Relaxed structures from a DFT study of an O vacancy holding one H in amorphous In-Ga-Zn oxide (In:Ga:Zn = 5:1:6)

They can include metastable forms and reference structures, such as a clean host or a free molecule. Learned potentials proposed many of the starting structures, and made any amorphous part.

A periodic cell (Ga6HIn30O89Zn36, charge +1), relaxed in r2SCAN:
162
Lattice="12.7801 0 0 0 12.7801 0 0 0 12.7801" pbc="T T T"
O 2.222 10.284 0.057
Zn 11.754 1.466 0.244
Zn 1.935 5.973 0.178
Zn 8.235 6.932 0.156
Zn 9.78 3.933 0.34
O 12.124 9.942 0.302
O 7.247 0.004 0.483
O 5.571 9.547 0.632
O 4.189 12.728 0.635
In 11.69 6.236 0.714
Zn 4.521 7.954 0.833
O 10.762 12.623 0.954
O 0.351 2.29 1.247
O 5.431 2.745 1.175
In 8.846 1 1.254
Zn 6.889 4.008 1.299
In 5.699 11.589 1.391
O 0.771 5.502 1.645
O 8.548 2.982 1.747
In 8.585 9.807 1.749
O 8.14 7.839 1.788
O 10.862 4.567 1.969
Zn 2.493 10.07 2.089
O 1.294 8.551 2.188
O 11.264 7.481 2.337
In 12.123 9.355 2.357
Zn 1.154 1.195 2.73
Zn 12.636 3.97 2.715
O 6.678 5.251 2.741
O 4.377 7.575 2.724
Ga 5.06 1.968 2.783
O 10.279 10.336 2.8
O 4.196 10.611 2.752
O 7.039 10.672 2.843
O 1.837 11.855 2.962
Zn 10.74 12.264 2.986
O 3.182 1.517 3.086
O 5.714 0.274 3.231
Zn 7.812 6.709 3.229
O 9.06 0.415 3.325
In 1.523 6.646 3.337
In 9.397 3.902 3.42
O 2.941 5.125 3.423
In 5.583 9.148 3.397
O 12.35 0.246 3.615
In 4.908 5.731 3.651
In 3.75 12.33 3.882
O 0.797 2.806 3.984
Ga 11.04 6.661 3.959
O 5.022 3.192 4.149
Zn 7.423 12.237 4.077
O 9.357 5.901 4.197
O 12.465 5.538 4.282
O 12.391 10.141 4.296
In 2.832 3.282 4.356
Ga 0.711 11.622 4.442
O 6.764 7.727 4.494
O 7.956 3.039 4.658
O 10.806 3.001 4.77
Zn 10.411 9.785 4.821
Zn 12.381 1.572 5.139
O 1.825 7.55 5.193
O 11.11 7.984 5.229
O 8.562 10.41 5.221
In 9.248 1.58 5.354
O 5.087 9.778 5.368
Zn 0.451 8.903 5.629
O 1.917 10.361 5.601
O 5.02 5.332 5.691
Zn 3.31 8.934 5.67
In 6.367 3.715 5.77
O 3.885 12.471 5.941
O 7.765 0.105 5.952
In 7.201 9.035 6.011
O 0.609 12.654 6
In 11.995 4.458 6.09
Zn 8.791 6.128 6.053
O 10.531 0.091 6.204
O 2.962 2.665 6.266
Ga 9.21 11.56 6.536
O 10.75 10.226 6.864
Zn 5.072 11.159 6.888
O 12.372 2.507 6.956
O 7.523 5.047 6.972
Zn 11.943 11.772 7.029
O 1.069 4.838 7.091
O 10.482 5.585 7.083
O 8.649 7.842 7.065
In 4.253 1.378 7.214
Zn 5.295 6.304 7.193
O 3.723 7.675 7.151
In 2.114 11.733 7.241
In 1.859 6.719 7.356
In 10.796 7.995 7.351
O 9.095 2.252 7.46
O 5.997 2.523 7.539
O 0.237 8.231 7.521
O 6.32 9.812 7.714
In 1.558 2.827 7.769
In 7.467 0.939 8.016
Zn 10.936 1.912 8.121
O 3.481 10.442 8.224
O 5.58 12.681 8.158
O 2.457 0.77 8.252
In 8.967 4.273 8.279
O 8.666 11.773 8.282
Zn 4.777 8.784 8.385
O 0.324 11.421 8.645
O 5.886 6.986 8.824
Zn 7.769 7.536 8.814
Zn 12.624 9.536 9.046
H 11.203 0.53 9.137
O 3.405 3.048 9.109
Zn 7.306 10.693 9.102
O 10.574 3.344 9.515
O 2.672 6.376 9.515
O 10.969 8.411 9.491
Zn 5.558 3.037 9.592
O 12.479 5.83 9.616
O 8.784 6.017 9.633
Zn 9.836 12.389 9.717
Zn 0.17 0.207 9.848
O 0.631 2.18 9.766
O 7.613 3.498 9.863
O 8.01 9.067 9.982
Zn 4.855 12.455 9.961
O 8.368 0.82 10.086
Zn 2.664 1.505 10.115
Zn 3.033 4.528 10.23
In 2.924 10.128 10.242
In 10.669 6.396 10.419
Zn 1.048 6.968 10.395
O 4.607 8.946 10.416
In 12.441 3.921 10.458
O 1.142 9.081 10.504
O 5.067 4.745 10.629
In 4.562 6.845 10.635
O 3.029 12.141 10.608
Zn 9.162 2.494 10.667
O 6.304 11.314 10.666
O 5.466 1.415 10.778
In 7.14 5.262 10.872
O 10.716 11.146 10.872
In 9.777 9.272 11.103
Zn 7.064 0.232 11.385
O 1.58 4.482 11.592
In 6.539 9.369 11.582
O 6.546 7.161 11.745
O 11.198 4.844 11.945
O 0.186 12.736 11.89
O 2.712 1.708 12.053
O 10.079 7.416 12.175
O 0.45 7.284 12.308
O 10.023 2.074 12.381
Ga 0.879 9.076 12.423
Ga 11.573 11.581 12.43
O 3.479 6.919 12.458
O 8.435 10.002 12.519
Zn 4.688 1.67 12.552
In 2.333 12.421 12.578
O 8.077 4.955 12.726
Zn 1.546 3.001 12.769

A periodic cell (Ga6HIn30O89Zn36, charge +1), relaxed in HSE06:
162
Lattice="12.7801 0 0 0 12.7801 0 0 0 12.7801" pbc="T T T"
Zn 8.248 6.935 0.144
O 2.195 10.29 0.107
Zn 1.959 5.973 0.186
Zn 11.745 1.454 0.254
O 12.128 9.944 0.315
Zn 9.782 3.943 0.352
O 7.248 0.008 0.482
O 5.57 9.56 0.603
O 4.191 12.705 0.625
In 11.723 6.224 0.719
Zn 4.55 7.949 0.844
O 10.747 12.621 0.939
O 0.355 2.28 1.236
O 5.435 2.735 1.179
In 8.833 1.012 1.252
Zn 6.891 4.009 1.315
In 5.699 11.579 1.386
O 0.788 5.51 1.66
In 8.574 9.787 1.75
O 8.554 2.988 1.765
O 8.195 7.816 1.788
O 10.875 4.562 1.973
Zn 2.474 10.076 2.123
O 11.287 7.459 2.335
O 1.287 8.546 2.266
In 12.117 9.336 2.359
Zn 1.148 1.192 2.735
Zn 12.653 3.967 2.708
O 6.635 5.275 2.723
O 4.408 7.591 2.736
Ga 5.063 1.969 2.788
O 10.273 10.322 2.78
O 4.2 10.619 2.756
O 7.036 10.664 2.832
O 1.843 11.864 3
Zn 10.732 12.258 2.966
O 3.19 1.522 3.083
O 5.71 0.273 3.223
Zn 7.793 6.707 3.229
O 9.061 0.425 3.31
In 9.422 3.891 3.428
In 1.5 6.639 3.37
In 5.571 9.17 3.43
O 2.931 5.136 3.47
O 12.342 0.237 3.613
In 4.89 5.744 3.65
In 3.752 12.342 3.869
O 0.811 2.803 3.979
Ga 11.027 6.654 3.957
Zn 7.428 12.258 4.055
O 5.025 3.172 4.168
O 9.351 5.887 4.189
O 12.452 5.539 4.299
O 12.377 10.145 4.285
In 2.841 3.271 4.354
Ga 0.696 11.623 4.449
O 6.793 7.777 4.486
O 7.972 3.047 4.662
O 10.806 2.997 4.782
Zn 10.407 9.786 4.813
Zn 12.384 1.579 5.133
O 1.799 7.543 5.218
O 11.089 7.979 5.227
O 8.566 10.418 5.23
In 9.247 1.59 5.364
O 5.063 9.767 5.384
Zn 0.432 8.907 5.629
O 1.882 10.364 5.626
O 5.078 5.348 5.667
Zn 3.28 8.947 5.703
In 6.384 3.716 5.766
O 7.774 0.118 5.944
O 3.874 12.481 5.923
In 7.227 9.039 6.015
O 0.602 12.659 5.999
In 12 4.466 6.103
Zn 8.813 6.113 6.062
O 10.526 0.104 6.207
O 2.966 2.678 6.267
Ga 9.213 11.576 6.529
O 10.752 10.232 6.861
Zn 5.061 11.158 6.878
O 12.389 2.525 6.955
O 7.55 5.021 6.972
Zn 11.939 11.784 7.034
O 1.061 4.85 7.113
O 10.492 5.57 7.089
O 8.653 7.836 7.068
In 4.256 1.377 7.188
Zn 5.251 6.309 7.189
O 3.696 7.66 7.163
In 2.108 11.757 7.23
In 10.785 8.017 7.346
In 1.831 6.729 7.358
O 9.091 2.251 7.468
O 5.992 2.514 7.523
O 0.216 8.226 7.526
O 6.324 9.803 7.695
In 1.569 2.843 7.766
In 7.466 0.935 8.004
Zn 10.943 1.939 8.111
O 5.582 12.685 8.136
O 2.48 0.779 8.244
O 3.468 10.433 8.178
In 8.963 4.266 8.291
O 8.659 11.775 8.27
Zn 4.794 8.769 8.372
O 0.33 11.428 8.643
O 5.879 6.986 8.813
Zn 7.767 7.522 8.819
Zn 12.613 9.539 9.04
H 11.198 0.525 9.129
O 3.384 3.075 9.106
Zn 7.305 10.683 9.084
O 10.577 3.351 9.52
O 2.673 6.395 9.532
O 10.952 8.412 9.481
Zn 5.561 3.038 9.59
O 12.474 5.839 9.644
O 8.788 6.007 9.643
Zn 9.82 12.373 9.717
O 0.623 2.196 9.762
Zn 0.156 0.209 9.862
O 7.615 3.504 9.87
Zn 4.864 12.453 9.944
O 8.006 9.067 9.979
O 8.361 0.817 10.076
Zn 2.665 1.528 10.101
Zn 3.034 4.551 10.236
In 2.92 10.109 10.171
In 10.665 6.4 10.419
Zn 1.051 6.968 10.417
O 4.595 8.943 10.397
In 12.439 3.933 10.458
O 1.143 9.102 10.504
O 5.081 4.758 10.616
In 4.575 6.85 10.638
O 6.31 11.308 10.65
O 3.039 12.096 10.585
Zn 9.166 2.483 10.66
O 5.456 1.411 10.772
In 7.144 5.256 10.88
O 10.695 11.134 10.886
In 9.762 9.265 11.098
Zn 7.059 0.222 11.379
O 1.581 4.471 11.606
In 6.539 9.375 11.57
O 6.561 7.167 11.722
O 0.182 12.716 11.888
O 2.711 1.667 12.038
O 11.211 4.857 11.951
O 10.092 7.424 12.155
O 0.481 7.301 12.33
O 10.012 2.085 12.394
Ga 0.874 9.1 12.411
Ga 11.567 11.571 12.432
O 3.525 6.891 12.47
O 8.428 9.971 12.525
In 2.359 12.384 12.539
Zn 4.69 1.649 12.56
O 8.075 4.953 12.722
Zn 1.563 2.969 12.757

A periodic cell (Ga6HIn30O89Zn36, net moment 1 μB), relaxed in r2SCAN:
162
Lattice="12.7801 0 0 0 12.7801 0 0 0 12.7801" pbc="T T T"
Zn 1.583 2.948 -0.001
Zn 8.206 6.946 0.131
Zn 11.77 1.389 0.195
Zn 1.982 5.916 0.245
O 2.19 10.275 0.169
O 12.121 9.871 0.332
Zn 9.771 3.959 0.393
O 7.291 12.714 0.514
O 5.566 9.549 0.608
In 11.7 6.229 0.725
O 4.186 12.727 0.663
Zn 4.482 7.991 0.815
O 10.749 12.568 0.946
O 0.34 2.276 1.226
O 5.398 2.752 1.165
In 8.849 1.026 1.256
Zn 6.854 4.011 1.329
In 5.686 11.572 1.393
O 0.77 5.468 1.688
In 8.565 9.812 1.733
O 8.486 2.996 1.803
O 8.13 7.835 1.778
O 10.839 4.589 2
Zn 2.46 10.065 2.16
O 11.237 7.475 2.348
O 1.267 8.543 2.292
In 12.09 9.349 2.389
Zn 1.142 1.198 2.708
Zn 12.608 3.953 2.708
O 4.351 7.607 2.711
Ga 5.035 1.977 2.776
O 6.655 5.248 2.78
O 10.239 10.336 2.819
O 4.186 10.623 2.768
O 7.024 10.657 2.855
O 1.826 11.866 2.988
Zn 10.707 12.269 3.02
O 3.162 1.536 3.086
O 5.696 0.285 3.219
Zn 7.794 6.723 3.224
O 9.019 0.428 3.295
In 9.359 3.926 3.439
In 1.477 6.637 3.384
In 5.555 9.157 3.419
O 2.931 5.146 3.45
O 12.342 0.268 3.586
In 4.885 5.787 3.656
In 3.733 12.35 3.887
O 0.788 2.816 3.979
Ga 11.005 6.685 3.982
Zn 7.398 12.253 4.036
O 5.002 3.191 4.155
O 9.323 5.92 4.217
O 12.43 5.563 4.31
O 12.345 10.16 4.323
In 2.817 3.293 4.365
Ga 0.672 11.635 4.439
O 6.716 7.706 4.495
O 7.953 3.037 4.712
O 10.789 3.017 4.74
Zn 10.38 9.842 4.859
Zn 12.359 1.593 5.108
O 1.795 7.541 5.238
O 11.067 8.025 5.241
In 9.266 1.567 5.319
O 8.52 10.37 5.284
O 5.057 9.758 5.39
Zn 0.43 8.914 5.644
O 1.889 10.369 5.586
In 6.34 3.758 5.749
O 5.003 5.371 5.693
Zn 3.27 8.949 5.723
O 10.442 12.699 5.824
O 7.704 0.087 5.913
O 3.872 12.53 5.936
In 7.151 8.999 6.032
O 0.555 12.643 5.996
In 11.96 4.476 6.103
Zn 8.768 6.127 6.079
O 2.947 2.762 6.306
Ga 9.15 11.563 6.565
O 12.308 2.523 6.914
Zn 5.051 11.209 6.866
O 7.536 5.005 6.995
O 10.706 10.29 6.978
Zn 11.814 11.921 7.046
O 1.027 4.83 7.123
O 10.473 5.631 7.077
O 8.611 7.833 7.083
Zn 5.169 6.358 7.198
O 3.645 7.709 7.219
In 2.047 11.73 7.234
In 4.189 1.431 7.265
In 1.799 6.71 7.401
In 10.765 8.001 7.359
O 9.155 2.156 7.489
O 5.975 2.571 7.507
O 0.203 8.224 7.523
O 6.326 9.889 7.704
In 7.381 0.993 7.817
In 1.474 2.792 7.751
O 3.534 10.477 8.1
H 11.951 0.257 8.219
O 2.38 0.776 8.199
O 5.55 12.745 8.174
Zn 11.027 1.91 8.288
In 8.974 4.211 8.267
Zn 4.782 8.844 8.416
O 8.614 12.006 8.352
O 5.847 7.053 8.784
Zn 7.746 7.486 8.836
O 0.749 11.172 8.984
Zn 12.61 9.448 9.12
Zn 7.37 10.687 9.076
O 3.552 2.889 9.184
O 10.644 3.628 9.472
O 2.733 6.266 9.533
O 10.949 8.318 9.487
Zn 5.603 2.943 9.633
O 8.734 5.958 9.637
O 0.668 2.239 9.728
O 12.565 5.863 9.669
Zn 12.684 0.114 9.871
O 7.786 3.267 9.925
O 8.019 9.058 9.945
In 2.721 10.216 10.012
Zn 9.62 12.307 10.006
Zn 4.935 12.448 10.008
O 10.79 0.996 10.062
Zn 2.568 1.396 10.092
Zn 3.115 4.427 10.216
In 10.669 6.261 10.376
O 4.486 8.993 10.406
In 12.546 3.95 10.487
Zn 1.156 6.913 10.492
O 5.17 4.714 10.573
In 4.587 6.85 10.62
O 1.176 8.941 10.579
O 3.136 12.139 10.624
Zn 9.484 2.41 10.656
O 6.399 11.316 10.657
O 5.678 1.355 10.855
In 7.201 5.124 10.891
O 10.752 11 10.884
In 9.779 9.162 11.109
Zn 7.213 0.173 11.406
In 6.502 9.349 11.538
O 1.683 4.449 11.625
O 6.571 7.142 11.668
O 0.203 12.673 11.937
O 2.736 1.663 12.033
O 11.253 4.802 11.975
O 10.078 7.314 12.147
O 0.508 7.236 12.41
Ga 11.578 11.51 12.449
Zn 4.705 1.629 12.539
O 10.018 2.121 12.52
O 3.537 6.837 12.478
Ga 0.91 9.037 12.473
O 8.417 9.912 12.498
In 2.349 12.368 12.571
O 8.067 4.955 12.769

A periodic cell (Ga6HIn30O89Zn36, net moment 1 μB), relaxed in HSE06:
162
Lattice="12.7801 0 0 0 12.7801 0 0 0 12.7801" pbc="T T T"
Zn 8.24 6.962 0.12
Zn 11.771 1.376 0.193
O 2.165 10.28 0.204
Zn 2.019 5.909 0.254
O 12.123 9.857 0.342
Zn 9.778 3.969 0.387
O 5.579 9.56 0.596
O 7.305 12.677 0.577
In 11.741 6.218 0.722
O 4.169 12.689 0.661
Zn 4.535 7.974 0.835
O 10.739 12.573 0.94
O 0.354 2.254 1.208
O 5.391 2.742 1.181
In 8.842 1.039 1.26
Zn 6.849 4.016 1.319
In 5.665 11.557 1.417
O 0.789 5.47 1.697
In 8.535 9.813 1.728
O 8.485 3.004 1.793
O 8.188 7.831 1.775
O 10.849 4.583 1.985
Zn 2.44 10.08 2.189
O 11.253 7.453 2.329
O 1.254 8.544 2.344
In 12.075 9.327 2.39
Zn 1.143 1.193 2.714
Zn 12.621 3.951 2.701
O 6.615 5.281 2.736
O 4.39 7.599 2.727
Ga 5.026 1.983 2.795
O 10.227 10.326 2.793
O 4.18 10.625 2.799
O 7.008 10.646 2.864
O 1.839 11.88 3.028
Zn 10.695 12.26 3
O 3.165 1.537 3.117
O 5.677 0.29 3.234
Zn 7.759 6.738 3.214
O 9.025 0.445 3.289
In 9.362 3.928 3.42
In 1.452 6.632 3.404
O 2.901 5.145 3.499
In 5.533 9.166 3.467
O 12.333 0.251 3.575
In 4.856 5.752 3.637
In 3.735 12.357 3.919
O 0.79 2.807 3.98
Ga 10.978 6.681 3.961
Zn 7.403 12.269 4.015
O 4.99 3.219 4.15
O 9.304 5.911 4.194
O 12.404 5.569 4.303
O 12.334 10.163 4.304
In 2.811 3.28 4.386
Ga 0.66 11.633 4.443
O 6.763 7.775 4.498
O 7.952 3.049 4.684
O 10.77 3.026 4.72
Zn 10.368 9.845 4.846
Zn 12.32 1.585 5.078
O 1.777 7.538 5.243
O 11.034 8.023 5.217
In 9.25 1.593 5.325
O 8.525 10.399 5.293
O 5.037 9.761 5.419
Zn 0.418 8.919 5.629
O 1.861 10.375 5.607
In 6.353 3.76 5.738
O 5.074 5.403 5.662
Zn 3.248 8.969 5.773
O 7.715 0.1 5.894
O 10.441 12.753 5.857
In 7.172 9.032 6.04
O 0.555 12.649 5.988
O 3.859 12.568 5.961
In 11.92 4.484 6.08
Zn 8.764 6.126 6.072
O 2.956 2.82 6.345
Ga 9.164 11.588 6.564
O 12.255 2.527 6.878
O 10.708 10.304 6.95
Zn 5.034 11.23 6.887
O 7.561 4.982 6.99
Zn 11.819 11.93 7.034
O 0.978 4.837 7.089
O 10.469 5.642 7.062
O 8.607 7.839 7.078
Zn 5.134 6.357 7.195
O 3.607 7.681 7.235
In 2.05 11.758 7.226
In 4.177 1.479 7.334
In 10.747 8.004 7.332
O 5.997 2.545 7.433
In 1.766 6.692 7.359
O 9.135 2.162 7.497
O 0.176 8.183 7.493
In 1.399 2.787 7.676
O 6.321 9.891 7.7
In 7.366 0.984 7.777
O 3.512 10.457 8.062
H 12.038 0.245 8.236
O 2.336 0.806 8.184
O 5.54 12.764 8.198
Zn 11.024 1.92 8.294
In 8.965 4.208 8.279
O 8.602 12.014 8.343
Zn 4.792 8.826 8.407
O 5.844 7.044 8.778
Zn 7.742 7.491 8.833
O 0.761 11.085 8.953
Zn 12.638 9.357 9.1
Zn 7.357 10.697 9.072
O 3.725 2.803 9.249
O 10.644 3.642 9.469
O 2.755 6.213 9.535
O 10.921 8.339 9.454
O 8.742 5.964 9.636
O 0.768 2.463 9.666
Zn 5.682 2.912 9.743
O 12.556 5.942 9.679
O 7.782 3.287 9.944
O 8.019 9.069 9.94
Zn 12.542 12.588 9.898
O 10.813 0.981 10.036
In 2.734 10.19 9.971
Zn 9.562 12.348 10.041
Zn 4.944 12.467 10.042
Zn 2.515 1.426 10.069
Zn 3.154 4.372 10.198
In 10.662 6.306 10.373
O 4.474 8.97 10.386
In 12.559 4.039 10.46
Zn 1.214 6.896 10.515
O 5.202 4.735 10.618
In 4.591 6.838 10.624
O 1.202 8.93 10.587
O 3.128 12.102 10.591
Zn 9.517 2.422 10.654
O 6.385 11.286 10.664
O 5.733 1.31 10.935
In 7.218 5.155 10.896
O 10.769 11.03 10.88
In 9.774 9.192 11.083
Zn 7.227 0.097 11.467
In 6.51 9.344 11.538
O 1.718 4.454 11.644
O 6.588 7.163 11.664
O 0.195 12.621 11.924
O 2.722 1.619 12.019
O 11.264 4.837 11.96
O 10.095 7.357 12.117
O 0.543 7.238 12.429
O 10.018 2.124 12.523
O 3.571 6.842 12.488
Ga 0.915 9.039 12.471
O 8.431 9.915 12.495
Ga 11.565 11.489 12.482
In 2.361 12.334 12.525
Zn 4.693 1.6 12.569
Zn 1.596 2.932 12.758
O 8.08 4.969 12.76

A periodic cell (Ga6HIn30O89Zn36, charge -1), relaxed in r2SCAN:
162
Lattice="12.7801 0 0 0 12.7801 0 0 0 12.7801" pbc="T T T"
Zn 1.96 5.836 0.132
O 2.336 10.092 0.127
Zn 8.233 6.971 0.165
Zn 9.727 3.992 0.295
O 12.128 9.847 0.272
O 5.538 9.586 0.616
O 7.336 12.667 0.575
In 11.709 6.222 0.655
Zn 4.38 8.077 0.812
O 4.178 12.729 0.798
O 10.889 12.696 0.847
O 0.295 2.302 1.237
In 8.857 1.053 1.265
O 5.383 2.721 1.336
Zn 6.826 4.015 1.381
In 5.699 11.579 1.462
O 0.773 5.504 1.627
O 8.491 3.024 1.764
O 8.054 7.839 1.826
In 8.584 9.797 1.761
O 10.847 4.578 1.903
O 11.168 7.511 2.232
Zn 2.46 10.008 2.176
O 1.253 8.503 2.273
In 12.114 9.344 2.338
Zn 12.668 3.911 2.552
Zn 1.135 1.257 2.696
O 4.33 7.621 2.712
O 10.293 10.39 2.751
O 4.167 10.595 2.813
Ga 4.962 1.915 2.92
O 6.543 5.217 2.859
O 7.034 10.635 2.868
Zn 10.792 12.322 2.868
O 1.82 11.802 2.964
O 3.099 1.467 3.245
Zn 7.688 6.695 3.247
O 5.663 0.222 3.333
O 9.081 0.407 3.303
In 9.421 3.922 3.38
In 1.448 6.613 3.375
In 5.555 9.154 3.43
O 2.877 5.101 3.539
O 12.361 0.283 3.606
In 4.79 5.827 3.723
Ga 10.954 6.711 3.861
O 0.751 2.866 4.002
In 3.689 12.269 4.018
O 9.291 5.917 4.136
Zn 7.423 12.217 4.082
O 12.391 5.621 4.193
O 12.387 10.152 4.293
O 4.91 3.043 4.36
Ga 0.679 11.664 4.437
In 2.746 3.278 4.549
O 7.963 3.041 4.592
O 6.67 7.722 4.564
O 10.786 3.018 4.718
Zn 10.398 9.829 4.777
Zn 12.393 1.605 5.153
O 1.872 7.635 5.171
O 10.978 8.004 5.154
O 8.528 10.431 5.178
In 9.247 1.587 5.309
O 5.098 9.923 5.389
Zn 0.51 8.988 5.615
O 1.947 10.478 5.603
In 6.406 3.755 5.696
O 4.955 5.311 5.731
Zn 3.323 9.053 5.73
O 7.77 0.101 5.937
In 11.956 4.508 5.972
Zn 8.787 6.204 6.006
In 7.159 9.103 6.025
O 0.559 12.692 6.003
O 3.797 12.609 6.107
O 10.524 0.099 6.168
O 2.732 2.599 6.478
Ga 9.21 11.569 6.497
O 1.085 4.951 6.773
O 10.71 10.233 6.804
O 12.28 2.59 6.918
O 7.512 5.118 6.922
O 10.46 5.639 7.018
O 8.615 7.897 7.046
Zn 5.01 11.256 7
O 3.762 7.734 7.139
Zn 11.905 11.778 7.063
Zn 5.33 6.288 7.208
In 4.297 1.585 7.301
In 1.876 6.762 7.274
In 10.791 8.014 7.295
In 2.027 11.877 7.319
O 9.076 2.276 7.398
O 6.135 2.523 7.387
O 0.222 8.244 7.443
O 6.302 9.887 7.748
In 1.342 3.078 7.949
In 7.484 0.942 7.98
Zn 10.889 1.923 8.081
O 5.538 0.014 8.24
In 8.941 4.297 8.22
O 3.424 10.501 8.174
O 8.701 11.787 8.255
Zn 4.825 8.773 8.398
O 0.26 11.312 8.614
O 1.749 0.829 8.663
O 5.903 6.97 8.839
Zn 7.788 7.524 8.797
H 11.256 0.546 9.035
Zn 12.637 9.467 9.04
Zn 7.422 10.658 9.108
O 3.845 2.688 9.195
O 10.511 3.398 9.436
O 2.718 6.266 9.425
O 12.475 5.879 9.543
O 10.956 8.413 9.453
O 8.776 6.006 9.614
Zn 9.922 12.431 9.666
Zn 5.706 2.93 9.841
Zn 0.319 0.211 9.944
O 7.599 3.524 9.861
O 8.041 9.028 9.982
O 8.412 0.822 10.052
Zn 3.076 4.334 10.078
Zn 5.064 12.462 10.093
Zn 2.856 1.31 10.173
In 2.92 10.116 10.174
In 12.497 3.889 10.287
In 10.677 6.376 10.389
Zn 1.119 6.855 10.381
O 4.607 8.93 10.389
O 1.196 9.014 10.472
Zn 9.175 2.521 10.621
In 4.513 6.811 10.644
O 5.052 4.741 10.675
O 6.476 11.283 10.694
O 3.273 12.059 10.679
In 7.13 5.302 10.873
O 10.672 11.182 10.908
O 5.669 1.345 11.044
O 12.694 1.942 11.096
In 9.812 9.273 11.1
Zn 7.27 0.169 11.476
O 1.705 4.429 11.532
In 6.545 9.34 11.586
O 6.533 7.174 11.742
O 0.509 12.171 11.774
O 11.201 4.841 11.876
O 2.774 1.592 12.063
O 10.056 7.4 12.142
O 0.475 7.233 12.265
O 9.82 2.118 12.398
Ga 0.92 9.022 12.388
Ga 11.683 11.543 12.409
Zn 1.359 2.781 12.485
O 3.435 6.946 12.453
O 8.439 9.902 12.534
In 2.433 12.26 12.631
Zn 4.679 1.653 12.689
Zn 11.694 1.607 12.763
O 7.998 4.988 12.767

A periodic cell (Ga6HIn30O89Zn36, charge -1), relaxed in HSE06:
162
Lattice="12.7801 0 0 0 12.7801 0 0 0 12.7801" pbc="T T T"
Zn 1.995 5.828 0.153
Zn 8.255 6.975 0.151
O 2.311 10.103 0.173
Zn 9.735 4.001 0.301
O 12.143 9.854 0.286
O 5.545 9.594 0.595
O 7.333 12.668 0.584
In 11.747 6.206 0.658
Zn 4.444 8.043 0.839
O 4.163 12.694 0.797
O 10.887 12.693 0.825
O 0.304 2.291 1.236
In 8.839 1.068 1.263
O 5.386 2.714 1.327
Zn 6.831 4.017 1.369
In 5.69 11.565 1.462
O 0.789 5.507 1.642
O 8.495 3.032 1.773
O 8.119 7.828 1.818
In 8.562 9.794 1.754
O 10.858 4.572 1.908
O 11.2 7.487 2.227
Zn 2.448 10.022 2.205
O 1.245 8.507 2.341
In 12.104 9.328 2.336
Zn 12.683 3.896 2.536
Zn 1.129 1.246 2.705
O 4.38 7.613 2.736
O 10.281 10.375 2.727
O 6.526 5.257 2.803
O 4.173 10.601 2.834
Zn 10.785 12.315 2.84
Ga 4.966 1.936 2.92
O 7.023 10.633 2.862
O 1.835 11.82 3.014
Zn 7.676 6.713 3.242
O 5.657 0.242 3.335
O 9.083 0.421 3.282
O 3.113 1.482 3.253
In 9.43 3.923 3.38
In 1.421 6.611 3.405
In 5.541 9.168 3.48
O 12.351 0.268 3.603
O 2.849 5.108 3.572
In 4.773 5.772 3.684
Ga 10.941 6.708 3.857
O 0.758 2.854 3.999
In 3.698 12.293 4.013
O 9.284 5.91 4.128
Zn 7.431 12.239 4.06
O 12.375 5.628 4.21
O 4.909 3.116 4.314
O 12.371 10.157 4.274
Ga 0.665 11.661 4.449
In 2.741 3.268 4.548
O 7.966 3.054 4.586
O 6.733 7.79 4.559
O 10.774 3.023 4.723
Zn 10.388 9.831 4.766
Zn 12.381 1.605 5.145
O 10.959 8.003 5.149
O 1.847 7.632 5.191
O 8.531 10.453 5.184
In 9.238 1.606 5.316
O 5.072 9.906 5.418
Zn 0.481 8.986 5.607
O 1.902 10.47 5.633
In 6.414 3.761 5.694
O 5.027 5.351 5.69
Zn 3.291 9.062 5.766
O 7.781 0.118 5.923
In 11.947 4.519 5.978
Zn 8.798 6.193 6.012
In 7.193 9.12 6.038
O 0.55 12.696 6.003
O 3.779 12.622 6.1
O 10.52 0.126 6.173
O 2.754 2.644 6.492
Ga 9.217 11.594 6.489
O 1.065 4.97 6.774
O 10.706 10.243 6.795
O 12.283 2.609 6.904
O 7.545 5.085 6.923
O 10.47 5.644 7.021
Zn 4.997 11.259 6.994
O 8.62 7.894 7.053
Zn 11.9 11.786 7.064
Zn 5.27 6.312 7.199
O 3.72 7.721 7.165
In 4.286 1.588 7.314
O 6.13 2.486 7.322
In 1.837 6.771 7.271
In 10.78 8.023 7.289
In 2.015 11.88 7.311
O 9.067 2.276 7.406
O 0.198 8.236 7.445
O 6.305 9.883 7.736
In 1.331 3.103 7.943
In 7.478 0.943 7.962
Zn 10.892 1.942 8.068
O 3.413 10.493 8.142
O 5.535 0.018 8.234
In 8.938 4.289 8.234
O 8.689 11.794 8.241
Zn 4.84 8.761 8.394
O 0.26 11.304 8.606
O 1.769 0.803 8.655
O 5.893 6.97 8.825
Zn 7.786 7.508 8.8
H 11.255 0.537 9.028
Zn 12.627 9.46 9.041
Zn 7.423 10.651 9.095
O 3.871 2.685 9.204
O 10.511 3.402 9.437
O 2.726 6.27 9.449
O 10.94 8.41 9.439
O 12.473 5.886 9.576
O 8.781 5.997 9.623
Zn 9.906 12.415 9.668
Zn 0.324 0.205 9.936
Zn 5.703 2.927 9.905
O 7.593 3.525 9.869
O 8.404 0.815 10.047
O 8.037 9.026 9.976
Zn 3.074 4.34 10.085
In 2.919 10.099 10.12
Zn 5.073 12.448 10.088
Zn 2.861 1.314 10.159
In 12.513 3.884 10.269
In 10.677 6.371 10.394
Zn 1.129 6.836 10.412
O 4.593 8.922 10.378
O 1.201 9.03 10.477
Zn 9.176 2.509 10.615
O 5.07 4.753 10.688
In 4.52 6.811 10.651
O 6.482 11.27 10.685
O 3.281 12.02 10.659
In 7.138 5.302 10.876
O 10.662 11.165 10.913
O 5.662 1.321 11.062
O 12.682 1.95 11.103
In 9.798 9.265 11.089
Zn 7.267 0.151 11.479
O 1.72 4.424 11.558
In 6.549 9.34 11.579
O 6.548 7.18 11.723
O 0.508 12.165 11.765
O 11.214 4.854 11.884
O 2.769 1.555 12.052
O 10.073 7.412 12.119
O 0.512 7.244 12.292
O 9.805 2.126 12.409
Ga 0.924 9.039 12.385
Ga 11.685 11.534 12.403
Zn 1.356 2.752 12.464
O 3.488 6.918 12.477
O 8.435 9.883 12.531
In 2.445 12.229 12.59
Zn 4.666 1.621 12.707
Zn 11.686 1.609 12.768
O 8.008 4.991 12.751
